Relaxed structures from a DFT study of interstitial H near the interface of amorphous HfO2 on amorphous In2O3

They can include metastable forms and reference structures, such as a clean host or a free molecule. Learned potentials proposed many of the starting structures, and made any amorphous part.

A periodic cell (HHf40In52O158, charge -1), relaxed in r2SCAN:
251
Lattice="11 0 0 0 11 0 0 0 26.2338" pbc="T T T"
Hf 5.374 5.486 0.199
Hf 7.721 8.183 0.231
O 5.875 9.53 0.221
O 9.481 7.124 0.274
In 9.79 0.177 0.614
O 10.9 4.625 0.607
O 3.813 6.59 0.56
O 0.987 0.56 0.674
O 7.692 0.894 0.743
In 1.729 5.772 0.871
O 2.904 9.72 1.147
In 0.833 2.792 1.15
O 2.808 3.896 1.173
In 5.667 0.422 1.353
O 3.737 1.367 1.548
In 4.418 8.358 1.505
O 8.704 9.421 1.665
O 9.933 1.991 1.801
O 6.545 7.5 1.833
In 7.957 2.863 1.992
O 5.572 4.757 2.021
In 10.692 8.424 1.966
O 1.508 7.468 2.2
In 2.158 0.165 2.485
O 6.084 2.11 2.607
In 4.192 3.171 2.681
O 1.075 5.006 2.987
O 8.196 4.7 3.082
O 1.386 2.046 3.178
O 0.199 10.247 3.168
O 5.599 10.218 3.189
In 7.426 9.128 3.297
In 10.113 5.362 3.525
In 6.457 5.991 3.452
O 4.257 7.522 3.48
O 9.863 7.47 3.683
In 10.338 1.442 3.828
In 2.35 6.551 3.892
O 8.28 1.968 4.029
O 3.536 4.557 4.232
In 6.357 0.969 4.514
O 2.705 10.6 4.511
O 4.374 2.014 4.636
In 1.581 3.661 4.61
O 7.074 7.598 4.596
O 10.438 3.456 4.664
In 4.256 9.076 4.913
O 7.86 10.403 4.916
In 0.825 9.68 5.126
In 8.309 3.608 5.407
O 6.424 5.012 5.413
O 2.247 8.124 5.39
In 8.928 7.543 5.64
O 10.695 0.54 5.684
O 9.258 5.513 5.654
O 1.331 5.621 5.651
In 4.804 3.73 5.816
In 3.225 0.913 6.125
O 6.738 2.38 6.189
O 5.106 10.696 6.186
O 1.838 2.58 6.394
O 10.347 8.918 6.47
In 8.982 10.594 6.623
O 4.628 7.913 6.691
In 10.778 4.976 7.008
In 6.05 6.338 7.134
In 2.656 6.74 7.061
O 7.597 7.89 7.225
O 4.212 5.196 7.286
O 9.679 3.13 7.411
In 0.335 1.612 7.512
O 4.231 2.347 7.467
O 1.882 10.9 7.571
In 6.025 1.361 7.843
In 5.751 9.321 7.911
O 7.419 10.762 8.077
O 1.58 5.018 8.184
O 10.096 6.47 8.325
O 10.128 0.108 8.381
In 2.989 3.615 8.553
O 7.304 5.141 8.599
O 1.696 7.709 8.622
In 0.356 9.27 8.575
O 4.714 10.951 9.006
In 8.279 7.157 9.108
O 5.955 7.626 9.14
In 8.713 3.487 9.317
O 1.519 2.156 9.354
In 2.665 0.33 9.581
O 6.643 2.369 9.584
In 0.7 6.062 9.737
O 9.571 8.855 9.715
O 10.442 4.364 10.015
In 8.637 10.799 9.989
O 4.06 4.144 10.215
In 6.046 4.475 10.167
O 1.35 9.982 10.441
O 9.34 1.796 10.623
In 5.594 0.806 10.848
O 6.687 9.992 10.84
In 0.364 2.872 11.087
O 7.93 7.291 11.205
In 5.686 7.985 11.184
O 3.61 1.091 11.334
O 7.837 4.246 11.295
O 3.576 7.411 11.264
O 1.677 4.716 11.548
O 0.47 7.146 11.473
O 5.742 5.875 11.742
In 9.695 8.261 11.833
In 2.007 8.598 11.859
In 3.663 5.396 11.974
O 9.043 10.284 12.066
In 8.293 2.575 12.423
O 6.733 1.188 12.497
O 0.972 1.587 12.744
In 7.682 5.833 12.748
O 10.235 3.665 12.878
In 3.058 2.197 13.029
In 0.233 5.493 12.962
O 4.448 3.679 13.132
O 5.834 8.67 13.2
In 7.199 10.252 13.218
O 0.221 9.043 13.307
In 10.502 10.987 13.332
O 9.51 6.775 13.418
O 3.122 9.059 13.561
O 9.277 1.559 14.017
O 7.215 3.488 14.165
O 1.589 3.941 14.246
O 3.989 6.075 14.171
O 3.655 0.993 14.606
Hf 0.131 2.65 14.614
O 6.727 6.014 14.582
O 0.794 6.441 14.749
Hf 4.529 8.088 14.729
O 8.753 9.285 14.681
Hf 5.403 4.314 14.809
In 2.251 10.407 14.852
O 6.905 0.349 15.142
O 0.514 0.534 15.141
Hf 10.455 8.027 15.14
Hf 2.436 5.503 15.534
Hf 7.945 2.206 15.611
O 9.691 3.64 15.652
O 6.183 8.416 15.849
O 1.215 8.811 15.754
O 3.598 3.852 15.934
O 3.881 9.744 16.089
Hf 4.933 0.615 16.2
O 5.909 2.602 16.249
O 9.249 6.538 16.274
O 3.355 7.178 16.346
Hf 7.164 6.829 16.448
Hf 8.089 10.069 16.485
O 9.145 0.83 16.588
O 0.893 2.432 16.612
O 5.707 5.357 16.709
O 10.06 9.381 16.909
Hf 9.405 4.74 17.295
Hf 0.098 0.737 17.405
O 1.737 5.051 17.373
Hf 2.285 8.493 17.429
O 8.047 3.23 17.47
O 6.261 10.711 17.475
O 3.665 1.16 17.624
Hf 2.573 3.111 17.645
O 7.839 8.361 17.761
O 1.543 10.393 17.881
Hf 6.254 3.99 18.006
O 7.662 5.615 18.248
O 0.66 7.478 18.165
O 4.411 3.432 18.541
O 10.612 4.435 18.792
Hf 9.915 8.61 18.821
O 8.487 10.363 18.816
O 10.092 1.526 19.038
O 1.504 1.649 18.955
Hf 6.574 9.653 19.122
O 3.188 9.017 19.24
Hf 2.935 0.127 19.385
Hf 1.213 5.81 19.394
O 5.842 7.817 19.412
O 2.136 3.871 19.625
O 3.148 6.281 19.556
O 9.076 7.169 19.906
O 4.98 10.713 19.895
Hf 0.245 2.902 20.132
O 6.143 4.463 20.076
Hf 7.153 6.387 20.243
O 10.505 9.857 20.266
Hf 8.949 0.567 20.429
Hf 4.098 3.62 20.509
O 7.214 1.755 20.561
Hf 4.038 7.627 20.57
O 0.536 7.379 20.702
O 3.661 1.664 20.781
O 7.193 10.199 21.05
O 0.303 4.882 21.179
O 1.938 10.691 21.208
O 9.575 2.469 21.328
O 8.45 5.107 21.287
Hf 5.636 0.739 21.542
O 5.507 6.629 21.582
Hf 7.483 3.444 21.803
Hf 0.87 9.048 21.781
O 3.228 4.735 21.917
Hf 9.902 6.506 21.866
O 1.068 2.431 21.994
O 7.826 7.567 21.993
O 5.411 2.827 22.097
O 2.802 7.977 22.116
O 9.321 0.101 22.372
O 10.029 8.499 22.67
O 4.261 10.869 22.71
Hf 2.473 1.004 22.82
Hf 8.045 9.536 22.89
Hf 1.32 4.403 23.015
O 6.511 4.735 23.204
Hf 10.225 1.762 23.294
O 0.571 6.378 23.27
O 6.776 0.273 23.487
O 8.198 2.692 23.474
Hf 4.47 4.361 23.538
Hf 6.603 6.742 23.453
O 3.091 2.765 23.646
O 6.182 8.773 23.655
O 0.792 0.547 23.801
O 9.076 6.275 23.91
O 1.187 8.95 23.874
O 10.724 3.66 24.012
O 4.665 6.354 24.123
Hf 2.664 7.243 24.109
O 2.561 5.158 24.417
Hf 5.032 10.275 24.54
Hf 10.48 7.838 24.722
O 3.114 0.387 24.85
O 8.587 9.014 24.807
O 3.558 8.866 24.95
O 9.346 1.078 25.017
Hf 7.415 1.76 25.097
In 9.424 4.785 25.392
O 5.46 1.131 25.527
O 4.937 3.819 25.456
H 1.543 2.606 25.645
O 6.855 6.558 25.56
O 1.273 7.238 25.65
Hf 1.813 10.041 25.619
In 3.409 2.311 25.832
O 7.867 3.563 26.142
O 10.867 9.392 26.207

A periodic cell (HHf40In52O158, charge -1), relaxed in r2SCAN:
251
Lattice="11 0 0 0 11 0 0 0 26.2338" pbc="T T T"
O 5.96 9.475 0.11
O 9.507 7.095 0.23
Hf 7.607 8.126 0.236
Hf 5.625 5.471 0.406
O 0.905 0.839 0.489
O 10.883 4.49 0.459
In 1.753 5.517 0.483
O 3.862 6.326 0.51
In 9.689 0.189 0.667
O 7.64 0.834 0.744
O 2.625 3.596 0.942
H 2.01 9.676 0.854
In 3.362 8.25 1.004
In 0.681 2.8 1.41
In 5.576 0.069 1.545
O 3.696 1.237 1.535
O 6.677 6.957 1.591
O 8.695 9.326 1.629
In 10.752 8.275 1.806
O 9.814 1.914 1.956
O 1.665 7.259 1.968
In 7.809 2.829 2.054
O 5.604 4.476 2.121
O 3.807 9.667 2.367
In 2.164 0.054 2.472
O 6.038 1.853 2.614
In 4.209 2.953 2.716
O 1.003 4.777 2.864
O 0.296 10.074 3.019
O 8.178 4.656 3.152
O 1.315 1.868 3.26
In 10.112 5.328 3.537
In 6.309 6.027 3.488
O 4.412 7.067 3.549
In 7.788 9.188 3.459
O 5.969 10.181 3.517
In 2.428 6.302 3.732
O 10.092 7.449 3.665
In 10.195 1.394 3.999
O 8.182 2.037 4.089
O 3.467 4.366 4.141
O 7.33 7.544 4.503
In 4.245 8.975 4.458
In 1.557 3.518 4.619
In 6.409 0.954 4.662
O 4.406 1.981 4.703
O 2.71 10.594 4.673
O 10.425 3.403 4.781
O 8.272 10.544 4.923
In 0.853 9.589 5.032
O 2.252 7.995 5.089
In 8.171 3.737 5.333
O 6.36 5.089 5.433
O 1.331 5.542 5.529
O 9.283 5.492 5.612
O 10.823 0.478 5.742
In 9.071 7.5 5.725
In 4.78 3.741 5.841
In 3.294 0.878 6.229
O 6.739 2.517 6.263
O 5.306 10.95 6.359
O 1.888 2.587 6.457
O 4.644 8.085 6.497
O 10.474 8.885 6.497
In 9.09 10.529 6.766
In 10.816 4.853 6.895
In 2.637 6.798 6.87
In 5.989 6.469 7.096
O 4.163 5.306 7.198
O 7.626 7.984 7.174
O 4.252 2.432 7.536
In 0.395 1.625 7.568
O 9.781 3.115 7.568
O 1.956 10.952 7.721
In 5.719 9.428 7.836
In 6.069 1.434 7.9
O 1.541 5.057 8.13
O 10.002 6.395 8.158
O 7.495 10.809 8.161
O 10.208 0.135 8.466
O 1.707 7.742 8.472
In 2.966 3.691 8.555
O 7.304 5.218 8.595
In 0.502 9.393 8.598
O 4.737 0.014 9.094
In 8.264 7.216 9.053
O 5.922 7.725 9.057
O 1.528 2.229 9.407
In 8.799 3.635 9.381
In 0.592 6.213 9.545
In 2.713 0.432 9.698
O 6.657 2.424 9.654
O 9.665 8.839 9.668
In 8.669 10.843 10.015
O 4.069 4.299 10.157
In 6.067 4.508 10.15
O 10.481 4.548 10.231
O 1.417 10.008 10.485
O 9.381 1.879 10.644
In 5.599 0.881 10.908
O 6.682 10.031 10.909
In 0.376 2.884 11.122
O 7.947 7.357 11.148
In 5.685 8.052 11.134
O 3.592 7.451 11.247
O 7.849 4.305 11.319
O 3.624 1.238 11.414
O 0.557 7.093 11.417
O 5.769 5.95 11.701
O 1.827 4.463 11.799
In 9.754 8.262 11.767
In 2.026 8.604 11.885
In 3.705 5.448 11.96
O 9.077 10.284 12.032
In 8.311 2.628 12.445
O 6.788 1.216 12.522
In 7.672 5.926 12.721
O 0.931 1.568 12.787
O 10.237 3.671 12.942
In 0.247 5.478 12.884
In 2.969 2.406 13.06
O 4.526 3.737 13.127
O 5.847 8.656 13.196
In 7.209 10.254 13.184
O 0.224 9.034 13.262
O 9.531 6.802 13.365
In 10.482 10.983 13.355
O 3.144 9.117 13.557
O 9.249 1.553 14.036
O 7.223 3.507 14.196
O 3.981 6.119 14.161
O 1.607 3.882 14.357
O 3.619 1.096 14.607
Hf 0.103 2.639 14.644
O 6.731 6.044 14.576
O 8.762 9.316 14.646
O 0.798 6.437 14.691
Hf 4.533 8.122 14.713
Hf 5.424 4.341 14.808
In 2.252 10.486 14.811
O 6.871 0.351 15.137
Hf 10.453 8.021 15.096
O 0.478 0.535 15.179
Hf 2.438 5.523 15.517
Hf 7.92 2.205 15.619
O 9.662 3.627 15.679
O 1.2 8.85 15.688
O 6.191 8.453 15.845
O 3.617 3.893 15.959
O 3.862 9.785 16.064
Hf 4.907 0.654 16.17
O 5.889 2.618 16.259
O 9.23 6.544 16.254
O 3.347 7.207 16.339
Hf 7.149 6.849 16.444
Hf 8.059 10.069 16.459
O 9.109 0.827 16.602
O 0.86 2.441 16.652
O 5.699 5.387 16.715
O 10.036 9.382 16.883
Hf 9.371 4.747 17.289
Hf 0.056 0.751 17.412
O 1.722 5.074 17.358
Hf 2.252 8.537 17.363
O 8.014 3.238 17.489
O 6.231 10.74 17.47
O 3.638 1.181 17.62
Hf 2.558 3.135 17.635
O 7.836 8.379 17.757
O 1.509 10.424 17.867
Hf 6.22 3.999 18.001
O 0.643 7.494 18.099
O 7.638 5.629 18.247
O 4.387 3.427 18.566
O 10.589 4.461 18.779
Hf 9.888 8.619 18.783
O 8.461 10.385 18.816
O 10.048 1.567 19.047
O 1.475 1.667 18.978
Hf 6.547 9.692 19.107
O 3.155 9.058 19.18
Hf 1.193 5.83 19.339
Hf 2.903 0.162 19.357
O 5.814 7.856 19.353
O 2.11 3.9 19.618
O 3.124 6.287 19.558
O 9.033 7.198 19.896
O 4.944 10.74 19.912
Hf 0.213 2.931 20.12
O 6.112 4.466 20.08
Hf 7.115 6.404 20.206
O 10.489 9.899 20.213
Hf 8.91 0.599 20.427
Hf 4.077 3.67 20.529
Hf 3.998 7.691 20.497
O 7.182 1.797 20.6
O 0.491 7.409 20.611
O 3.621 1.705 20.815
O 7.165 10.243 21.047
O 0.259 4.903 21.167
O 1.901 10.745 21.2
O 8.408 5.12 21.26
O 9.546 2.493 21.351
O 5.436 6.646 21.464
Hf 5.616 0.76 21.553
Hf 0.805 9.084 21.681
Hf 7.418 3.492 21.838
Hf 9.875 6.512 21.809
O 1.06 2.472 21.975
O 3.164 4.718 21.967
O 7.757 7.571 21.984
O 2.76 8.089 22.04
O 5.352 2.842 22.147
O 9.307 0.107 22.369
O 9.977 8.499 22.591
O 4.231 10.918 22.729
Hf 2.491 1.089 22.753
Hf 8.014 9.54 22.874
Hf 1.289 4.425 22.988
O 6.411 4.812 23.156
O 0.661 6.457 23.156
Hf 10.146 1.812 23.292
Hf 6.4 6.839 23.355
O 6.753 0.311 23.529
O 8.161 2.772 23.533
O 6.062 8.859 23.536
Hf 4.412 4.415 23.621
O 0.785 0.622 23.786
O 2.989 2.815 23.785
O 1.092 9.018 23.783
O 9.225 6.222 23.857
O 4.465 6.476 23.893
O 10.733 3.654 24.01
Hf 2.545 7.299 23.985
O 2.46 5.203 24.491
Hf 5.016 10.3 24.575
Hf 10.405 7.819 24.669
O 8.512 8.904 24.738
O 3.117 0.426 24.844
O 9.308 1.091 25.017
O 3.398 8.899 25.104
Hf 7.365 1.744 25.153
O 6.828 6.561 25.349
Hf 1.488 10.335 25.332
In 9.339 4.753 25.35
O 4.987 3.893 25.486
O 5.441 1.091 25.608
O 1.209 7.25 25.6
In 3.584 2.242 25.855
O 10.759 9.472 26.135
O 7.777 3.597 26.209

A periodic cell (HHf40In52O158, charge -1), relaxed in r2SCAN:
251
Lattice="11 0 0 0 11 0 0 0 26.2338" pbc="T T T"
O 10.876 9.491 0
Hf 7.686 8.152 0.179
O 5.893 9.493 0.152
Hf 5.472 5.564 0.311
O 9.51 7.174 0.279
O 10.968 4.576 0.429
O 1.077 0.819 0.532
In 9.828 0.236 0.624
In 1.794 5.678 0.634
O 3.814 6.561 0.617
O 7.742 0.86 0.705
O 2.71 3.67 0.966
O 2.735 9.566 1.156
In 5.763 0.366 1.349
In 0.756 2.859 1.312
O 3.793 1.255 1.559
O 6.432 7.226 1.615
In 4.506 8.398 1.554
H 1.995 8.265 1.701
O 8.581 9.359 1.656
O 9.884 2.001 1.851
In 10.535 8.402 1.924
In 7.923 2.939 2.025
O 5.567 4.615 2.052
O 1.482 7.505 2.106
In 2.125 0.168 2.44
O 6.119 2.009 2.619
In 4.192 3.066 2.687
O 8.265 4.859 2.834
O 1.11 5.026 2.829
O 5.472 9.972 2.982
O 0.139 10.263 3.02
O 1.38 2.027 3.203
In 6.482 5.934 3.441
In 7.409 9.221 3.354
O 4.243 7.457 3.466
In 10.14 5.364 3.555
O 10.079 7.488 3.761
In 10.27 1.478 3.885
In 2.381 6.475 3.854
O 8.242 2.144 4.096
O 3.52 4.502 4.164
O 7.186 7.572 4.471
O 2.632 10.586 4.468
In 6.35 1.063 4.607
O 4.367 2.002 4.634
O 10.473 3.492 4.63
In 1.592 3.642 4.618
In 4.174 9.051 4.891
O 7.831 10.538 4.881
In 0.736 9.623 5.012
O 2.194 8.087 5.303
O 6.427 5.006 5.399
In 8.305 3.617 5.609
O 9.257 5.506 5.629
O 1.322 5.591 5.587
O 10.664 0.514 5.666
In 8.956 7.53 5.663
In 4.784 3.73 5.829
In 3.187 0.874 6.13
O 5.067 10.668 6.12
O 6.688 2.414 6.282
O 1.817 2.556 6.384
O 10.327 8.939 6.466
In 8.945 10.586 6.649
O 4.583 7.902 6.672
In 10.79 4.985 7.002
In 2.635 6.76 7.037
In 6.017 6.337 7.156
O 7.555 7.904 7.174
O 4.184 5.193 7.263
O 9.652 3.157 7.402
In 0.326 1.608 7.519
O 4.189 2.333 7.468
O 1.858 10.909 7.614
In 5.986 1.388 7.936
In 5.696 9.336 7.888
O 7.377 10.768 8.089
O 1.577 5.049 8.163
O 10.068 6.492 8.277
O 10.095 0.142 8.387
In 2.977 3.63 8.564
O 7.298 5.149 8.599
O 1.682 7.736 8.603
In 0.365 9.324 8.565
O 4.689 10.954 9.037
In 8.258 7.198 9.084
O 5.952 7.647 9.129
In 8.71 3.519 9.343
O 1.498 2.189 9.362
In 2.647 0.364 9.615
O 6.621 2.389 9.659
In 0.675 6.114 9.704
O 9.561 8.878 9.695
O 10.441 4.411 10.016
In 8.613 10.825 9.993
O 4.052 4.19 10.213
In 6.044 4.497 10.187
O 1.316 10.018 10.469
O 9.342 1.83 10.644
In 5.565 0.826 10.906
O 6.663 10.011 10.896
In 0.361 2.907 11.088
O 7.926 7.324 11.196
In 5.677 8.015 11.18
O 7.84 4.282 11.323
O 3.574 7.44 11.262
O 3.582 1.129 11.375
O 0.471 7.166 11.467
O 1.679 4.725 11.57
O 5.737 5.908 11.752
In 9.697 8.288 11.807
In 2.006 8.624 11.85
In 3.659 5.426 11.966
O 9.039 10.304 12.066
In 8.283 2.597 12.433
O 6.73 1.206 12.54
In 7.679 5.882 12.744
O 0.961 1.613 12.751
O 10.236 3.693 12.898
In 0.226 5.523 12.945
In 3.039 2.262 13.054
O 4.466 3.712 13.139
O 5.833 8.666 13.225
In 7.197 10.256 13.214
In 10.526 0.033 13.277
O 0.203 9.069 13.311
O 9.512 6.81 13.416
O 3.117 9.076 13.563
O 9.274 1.575 14.024
O 7.215 3.509 14.19
O 3.984 6.095 14.181
O 1.616 3.933 14.253
O 3.649 1.027 14.619
Hf 0.127 2.671 14.611
O 6.729 6.038 14.589
Hf 4.524 8.101 14.725
O 8.71 9.265 14.698
Hf 5.41 4.338 14.809
O 0.786 6.442 14.753
In 2.243 10.439 14.826
O 0.503 0.556 15.142
Hf 10.445 8.044 15.115
O 6.897 0.363 15.159
Hf 2.435 5.517 15.53
Hf 7.943 2.218 15.613
O 9.695 3.654 15.666
O 1.206 8.835 15.734
O 6.151 8.425 15.889
O 3.605 3.87 15.951
O 3.857 9.767 16.095
Hf 4.931 0.632 16.193
O 5.906 2.614 16.269
O 9.249 6.55 16.285
Hf 7.158 6.846 16.446
O 3.347 7.187 16.355
Hf 8.086 10.086 16.479
O 9.142 0.842 16.594
O 0.901 2.455 16.619
O 5.709 5.373 16.719
O 10.063 9.403 16.898
Hf 9.408 4.755 17.296
Hf 0.096 0.76 17.385
O 1.745 5.069 17.384
Hf 2.283 8.534 17.39
O 8.049 3.245 17.478
O 6.252 10.724 17.483
O 3.675 1.181 17.637
Hf 2.582 3.132 17.646
O 7.854 8.377 17.771
O 1.538 10.426 17.88
Hf 6.25 3.994 18.001
O 0.671 7.499 18.155
O 7.659 5.626 18.254
O 4.412 3.448 18.565
O 10.619 4.457 18.802
Hf 9.915 8.619 18.789
O 8.49 10.386 18.813
O 10.096 1.553 19.033
O 1.512 1.674 18.965
Hf 6.581 9.67 19.113
O 3.177 9.037 19.221
Hf 2.935 0.155 19.369
Hf 1.224 5.829 19.376
O 5.85 7.832 19.393
O 2.143 3.895 19.644
O 3.167 6.262 19.597
O 9.093 7.171 19.898
O 4.977 10.72 19.906
Hf 0.255 2.923 20.126
O 6.153 4.463 20.09
Hf 7.164 6.394 20.213
O 10.515 9.872 20.241
Hf 8.96 0.588 20.415
Hf 4.103 3.666 20.528
Hf 4.041 7.667 20.534
O 7.224 1.785 20.58
O 0.549 7.394 20.686
O 3.675 1.701 20.789
O 7.203 10.225 21.044
O 0.303 4.897 21.199
O 1.941 10.735 21.212
O 9.604 2.472 21.333
O 8.45 5.119 21.291
Hf 5.645 0.763 21.528
O 5.495 6.633 21.534
Hf 0.862 9.082 21.734
Hf 7.468 3.473 21.817
Hf 9.923 6.514 21.837
O 1.104 2.452 21.996
O 3.213 4.718 21.991
O 7.825 7.576 21.98
O 5.394 2.836 22.145
O 2.806 8.039 22.082
O 9.353 0.098 22.359
O 10.031 8.504 22.64
O 4.27 10.913 22.709
Hf 2.498 1.05 22.807
Hf 8.061 9.54 22.86
Hf 1.337 4.43 23.029
O 6.487 4.759 23.199
O 0.642 6.426 23.247
Hf 10.259 1.761 23.269
Hf 6.532 6.776 23.383
O 6.802 0.294 23.483
O 8.244 2.745 23.485
Hf 4.467 4.386 23.616
O 6.169 8.806 23.6
O 0.844 0.556 23.81
O 3.021 2.805 23.805
O 1.158 8.995 23.841
O 9.19 6.266 23.896
O 10.782 3.622 24.022
O 4.606 6.413 24.045
Hf 2.642 7.286 24.046
O 2.523 5.209 24.511
Hf 5.05 10.284 24.515
Hf 10.479 7.847 24.698
O 8.586 8.99 24.776
O 3.164 0.414 24.867
O 3.526 8.918 24.9
O 9.392 1.085 24.993
Hf 7.465 1.748 25.079
In 9.4 4.722 25.312
O 6.898 6.532 25.431
O 5.505 1.14 25.537
O 4.976 3.906 25.518
Hf 1.788 10.085 25.529
O 1.28 7.327 25.643
In 3.577 2.24 25.859
O 7.876 3.539 26.137

A periodic cell (HHf40In52O158, charge -1), relaxed in r2SCAN:
251
Lattice="11 0 0 0 11 0 0 0 26.2338" pbc="T T T"
O 9.548 7.138 0.232
Hf 7.733 8.143 0.193
O 5.886 9.465 0.155
Hf 5.569 5.517 0.323
O 0.053 4.612 0.355
O 1.066 0.851 0.574
In 1.842 5.76 0.634
O 3.913 6.533 0.555
In 9.872 0.249 0.689
O 7.789 0.848 0.728
H 3.48 10.536 0.896
O 2.757 3.678 1.015
O 2.918 9.753 1.078
In 5.83 0.335 1.371
In 0.755 2.965 1.408
O 3.794 1.19 1.561
O 6.483 7.195 1.611
In 4.506 8.292 1.599
O 8.672 9.314 1.646
O 9.879 2.056 1.909
In 10.729 8.322 1.886
In 7.904 2.987 2.059
O 5.616 4.583 2.077
O 1.601 7.377 2.073
In 2.031 0.215 2.509
O 6.118 1.987 2.624
In 4.197 3.057 2.694
O 1.012 4.847 2.867
O 8.262 4.902 2.862
O 5.496 9.909 2.97
O 0.171 10.207 2.99
O 1.335 2.032 3.279
In 7.485 9.233 3.334
In 6.447 5.97 3.477
O 4.319 7.37 3.51
In 10.123 5.385 3.621
In 2.346 6.468 3.807
O 10.132 7.52 3.786
In 10.22 1.558 3.958
O 8.201 2.213 4.133
O 3.505 4.507 4.16
O 7.208 7.608 4.474
O 2.634 10.577 4.478
In 6.344 1.07 4.633
O 4.356 2.009 4.639
In 1.586 3.653 4.662
O 10.449 3.515 4.796
In 4.199 9.036 4.879
O 7.863 10.576 4.858
In 0.725 9.579 4.989
O 2.22 8.084 5.278
O 6.401 5.027 5.426
O 1.303 5.621 5.576
O 10.669 0.501 5.663
In 8.258 3.657 5.672
O 9.211 5.539 5.662
In 8.954 7.561 5.678
In 4.761 3.739 5.838
In 3.182 0.864 6.141
O 5.076 10.672 6.111
O 6.658 2.429 6.308
O 1.821 2.557 6.415
O 10.337 8.948 6.486
O 4.58 7.914 6.681
In 8.946 10.594 6.655
In 10.771 4.97 6.981
In 2.62 6.766 7.014
In 5.996 6.348 7.184
O 7.544 7.927 7.186
O 4.158 5.201 7.267
In 0.317 1.612 7.53
O 4.178 2.332 7.48
O 9.626 3.157 7.452
O 1.857 10.916 7.633
In 5.698 9.345 7.89
In 5.976 1.399 7.962
O 7.374 10.783 8.092
O 1.547 5.04 8.151
O 10.047 6.474 8.271
O 10.09 0.149 8.394
In 2.958 3.635 8.564
O 7.284 5.151 8.608
O 1.671 7.735 8.586
In 0.372 9.339 8.566
O 4.684 10.955 9.048
In 8.252 7.204 9.084
O 5.943 7.651 9.132
O 1.485 2.195 9.374
In 8.715 3.54 9.376
In 2.644 0.376 9.629
O 6.61 2.389 9.687
In 0.656 6.125 9.681
O 9.565 8.879 9.692
In 8.61 10.83 9.996
O 10.432 4.44 10.079
O 4.041 4.204 10.205
In 6.035 4.49 10.196
O 1.317 10.017 10.473
O 9.342 1.835 10.656
In 5.556 0.826 10.926
O 6.66 10.014 10.898
In 0.361 2.905 11.101
O 7.924 7.329 11.193
In 5.672 8.017 11.181
O 7.831 4.28 11.336
O 3.572 7.44 11.259
O 3.575 1.144 11.387
O 0.478 7.158 11.458
O 1.692 4.699 11.599
O 5.735 5.912 11.751
In 9.703 8.286 11.798
In 2.005 8.621 11.851
In 3.658 5.428 11.966
O 9.041 10.3 12.063
In 8.282 2.594 12.444
O 6.731 1.2 12.553
In 7.676 5.89 12.742
O 0.954 1.602 12.757
O 10.234 3.686 12.916
In 0.22 5.517 12.93
In 3.026 2.282 13.068
O 4.48 3.709 13.134
O 5.836 8.66 13.225
In 7.201 10.248 13.214
In 10.524 0.025 13.28
O 0.204 9.062 13.304
O 9.513 6.81 13.41
O 3.122 9.076 13.56
O 9.271 1.564 14.031
O 7.219 3.504 14.198
O 3.984 6.091 14.176
O 1.63 3.904 14.26
O 3.648 1.03 14.62
Hf 0.125 2.66 14.617
O 6.729 6.036 14.587
O 0.787 6.428 14.741
Hf 4.525 8.097 14.724
O 8.713 9.261 14.691
Hf 5.414 4.333 14.807
In 2.244 10.439 14.821
O 0.5 0.547 15.145
Hf 10.448 8.034 15.107
O 6.896 0.355 15.161
Hf 2.437 5.508 15.522
Hf 7.944 2.211 15.619
O 9.695 3.644 15.672
O 1.21 8.828 15.721
O 3.613 3.866 15.95
O 6.154 8.422 15.886
O 3.858 9.761 16.09
Hf 4.932 0.628 16.189
O 5.907 2.606 16.27
O 9.25 6.545 16.28
Hf 7.159 6.842 16.442
O 3.348 7.178 16.351
Hf 8.085 10.079 16.474
O 9.141 0.835 16.598
O 0.901 2.444 16.624
O 5.71 5.369 16.715
O 10.066 9.398 16.886
Hf 9.407 4.75 17.296
Hf 0.094 0.75 17.388
O 1.743 5.056 17.372
Hf 2.284 8.529 17.378
O 8.05 3.238 17.482
O 6.251 10.718 17.483
O 3.676 1.172 17.637
Hf 2.585 3.122 17.642
O 7.861 8.375 17.764
O 1.542 10.422 17.872
Hf 6.25 3.988 17.997
O 0.671 7.488 18.13
O 7.659 5.621 18.245
O 4.415 3.433 18.562
O 10.62 4.449 18.799
Hf 9.915 8.607 18.77
O 8.492 10.384 18.812
O 10.096 1.555 19.034
O 1.513 1.664 18.969
Hf 6.586 9.671 19.113
O 3.175 9.037 19.213
Hf 2.937 0.151 19.366
Hf 1.23 5.817 19.356
O 5.853 7.832 19.373
O 2.147 3.886 19.635
O 3.174 6.255 19.569
O 9.088 7.166 19.885
O 4.981 10.719 19.914
Hf 0.259 2.919 20.127
O 6.153 4.457 20.082
Hf 7.161 6.389 20.203
O 10.527 9.874 20.206
Hf 8.967 0.588 20.416
Hf 4.112 3.667 20.523
Hf 4.046 7.658 20.51
O 7.234 1.787 20.582
O 0.545 7.379 20.648
O 3.673 1.702 20.799
O 7.214 10.232 21.045
O 0.313 4.887 21.191
O 1.943 10.746 21.215
O 9.609 2.469 21.339
O 8.451 5.11 21.272
Hf 5.662 0.764 21.53
O 5.496 6.627 21.511
Hf 0.856 9.078 21.676
Hf 7.473 3.472 21.825
Hf 9.924 6.501 21.812
O 1.102 2.439 22.003
O 3.214 4.718 21.975
O 7.815 7.574 21.964
O 2.801 8.045 22.041
O 5.401 2.838 22.14
O 9.384 0.091 22.358
O 10.023 8.491 22.593
O 4.284 10.935 22.72
Hf 2.535 1.078 22.79
Hf 8.074 9.535 22.854
Hf 1.342 4.434 23.029
O 6.492 4.765 23.193
O 0.653 6.432 23.221
Hf 10.26 1.769 23.28
Hf 6.533 6.785 23.374
O 6.821 0.298 23.494
O 8.253 2.729 23.49
Hf 4.465 4.409 23.609
O 6.175 8.817 23.589
O 3.022 2.826 23.803
O 1.122 9.017 23.762
O 0.887 0.565 23.854
O 9.204 6.255 23.861
O 10.773 3.633 24.001
O 4.603 6.443 23.989
Hf 2.65 7.306 24.006
O 2.542 5.228 24.494
Hf 5.073 10.289 24.524
Hf 10.485 7.827 24.658
O 3.481 8.974 24.836
O 8.602 8.975 24.763
O 3.198 0.456 24.892
O 9.426 1.086 25.018
Hf 7.497 1.744 25.103
In 9.424 4.756 25.331
O 6.931 6.53 25.412
Hf 1.699 10.165 25.367
O 4.997 3.903 25.501
O 5.543 1.134 25.574
O 1.296 7.365 25.584
In 3.594 2.268 25.879
O 7.882 3.564 26.151
O 10.911 9.502 26.215
